Relaxed structures: In0.25Ga0.75As/GaAs0.75Sb0.25 on GaAs0.75Sb0.25(001)

Each layer is strained to the substrate's lattice, and an alloy is one quasirandom cell.

Bulk In0.25Ga0.75As, strained in its (001) plane (16 As, 12 Ga and 4 In atoms), relaxed in r2SCAN+rVV10:
32
Lattice="8.1544 0 0 0 8.1544 0 0 0 11.5115" pbc="T T T"
Ga 4.125 4.093 0.692
Ga 8.099 4.099 0.685
Ga 4.14 8.135 0.699
In 8.103 8.134 0.696
As 2.032 4.078 1.979
As 2.139 0 2.066
As 6.113 4.094 2.185
As 6.028 8.145 2.271
In 2.051 2.062 3.618
Ga 6.097 2.058 3.636
In 2.052 6.094 3.618
Ga 6.097 6.101 3.63
As 4.162 2.05 5.143
As 8.064 2.039 5.118
As 4.177 6.103 5.12
As 8.051 6.115 5.095
Ga 4.122 4.091 6.503
Ga 8.102 4.092 6.499
Ga 4.124 8.138 6.507
Ga 8.105 8.139 6.502
As 2.047 4.162 7.81
As 2.038 8.065 7.835
As 6.099 4.077 7.938
As 6.115 0.001 7.963
In 2.061 2.051 9.333
Ga 6.1 2.055 9.335
Ga 2.059 6.097 9.316
Ga 6.105 6.1 9.33
As 8.147 6.028 10.681
As 4.187 2.035 10.85
As 8.05 2.131 10.768
As 4.098 6.115 10.763

A superlattice of the two layers (42 As, 41 Ga, 7 In and 6 Sb atoms), relaxed in r2SCAN:
96
Lattice="8.1544 0 0 0 8.1544 0 0 0 34.5611" pbc="T T T"
Ga 8.108 4.063 0.613
In 8.133 0.006 0.667
Ga 4.125 3.981 0.707
Ga 4.107 0.094 0.758
As 2.016 4.052 1.962
As 2.116 0.025 2.11
As 6.052 0.03 2.248
As 6.137 4.046 2.153
In 2.023 2.08 3.648
Ga 6.124 2.057 3.65
In 2.051 6.075 3.594
Ga 6.101 6.097 3.569
As 4.167 2.054 5.125
As 4.188 6.098 5.078
As 8.043 6.11 5.062
As 8.058 2.043 5.151
Ga 4.129 4.096 6.478
Ga 8.098 4.106 6.493
Ga 4.128 8.133 6.473
Ga 8.103 8.124 6.488
As 2.052 4.167 7.785
As 2.042 8.061 7.806
As 6.097 4.082 7.92
As 6.112 8.151 7.94
In 2.06 2.05 9.305
Ga 6.099 2.057 9.307
Ga 2.061 6.098 9.286
Ga 6.102 6.099 9.305
As 8.146 6.027 10.648
As 8.047 2.132 10.741
As 4.098 6.113 10.725
As 4.191 2.039 10.819
Ga 4.126 4.101 12.168
Ga 8.098 4.104 12.167
Ga 4.15 8.128 12.16
In 8.085 8.131 12.175
As 2.037 4.088 13.457
As 2.144 8.148 13.5
As 6.106 4.108 13.667
As 6.014 8.131 13.758
In 2.072 2.04 15.052
Ga 6.08 2.062 15.09
In 2.056 6.119 15.078
Ga 6.089 6.098 15.148
As 8.072 2.021 16.511
As 4.157 2.045 16.61
As 4.145 6.115 16.632
As 8.076 6.134 16.581
Ga 0.031 4.047 17.887
Ga 4.116 0.006 18.019
Ga 8.109 0.033 17.967
Ga 4.033 4.075 17.98
As 2.014 0.025 19.329
As 2.001 4.051 19.335
As 6.139 0.029 19.459
Sb 6.144 4.065 19.477
Ga 1.957 6.119 20.681
Ga 2.023 2.032 20.78
Ga 6.229 6.221 20.902
Ga 6.122 1.952 20.98
As 0.063 2.021 22.28
As 4.009 2.018 22.269
As 0.088 6.134 22.269
Sb 4.021 6.126 22.259
Ga 0.118 0.001 23.681
Ga 3.972 3.983 23.733
Ga 0.098 4.076 23.663
Ga 3.955 0.085 23.753
As 2.018 0.016 25.197
Sb 6.13 0.012 25.184
As 2.02 4.062 25.196
Sb 6.128 4.062 25.193
Ga 2.019 2.022 26.599
Ga 2.034 6.134 26.58
Ga 6.133 2.033 26.789
Ga 6.115 6.119 26.768
As 0.06 2.022 28.075
As 4.019 2.015 28.058
As 0.057 6.132 28.074
As 4.017 6.14 28.057
Ga 0.119 4.064 29.416
Ga 3.953 4.079 29.391
Ga 0.041 0.016 29.497
Ga 4.039 0 29.506
Sb 6.103 4.067 30.827
As 2.029 0.009 30.948
As 6.13 0.022 30.862
As 2.047 4.061 30.909
Ga 1.985 6.098 32.292
Ga 6.194 6.197 32.283
Ga 2.058 2.048 32.361
Ga 6.098 1.972 32.359
As 8.142 2.107 33.703
As 8.149 6.043 33.712
As 4.096 2.016 33.803
Sb 4.107 6.136 33.811
